Relaxed crystal structures

BaCoP2O7 (P-1), relaxed in r2SCAN+U:
{"group": "P-1", "cell": {"a": 5.338, "b": 7.331, "c": 7.596, "alpha": 102.74, "beta": 91.92, "gamma": 94.05}, "sites": [["Ba", "2i", 0.2033, 0.2762, 0.4316], ["Co", "2i", 0.1973, 0.1158, 0.8959], ["P", "2i", 0.2913, 0.6885, 0.9007], ["P", "2i", 0.2998, 0.7683, 0.2869], ["O", "2i", 0.0727, 0.8867, 0.2997], ["O", "2i", 0.105, 0.8439, 0.9105], ["O", "2i", 0.212, 0.5201, 0.7553], ["O", "2i", 0.2729, 0.6263, 0.0911], ["O", "2i", 0.296, 0.6511, 0.4271], ["O", "2i", 0.4394, 0.2278, 0.106], ["O", "2i", 0.4528, 0.1115, 0.7031]]}

Ba2Co2O5 (Pnma), relaxed in r2SCAN+U:
{"group": "Pnma", "cell": {"a": 5.757, "b": 15.693, "c": 5.823}, "sites": [["Ba", "8d", 0.4998, 0.1196, -0.0056], ["Co", "4a", 0, 0, 0], ["Co", "4c", 0.9985, 0.25, 0.9574], ["O", "8d", 0.2254, 0.9932, 0.2242], ["O", "8d", -0.0033, 0.1409, 0.0551], ["O", "4c", 0.7508, 0.25, 0.7472]]}
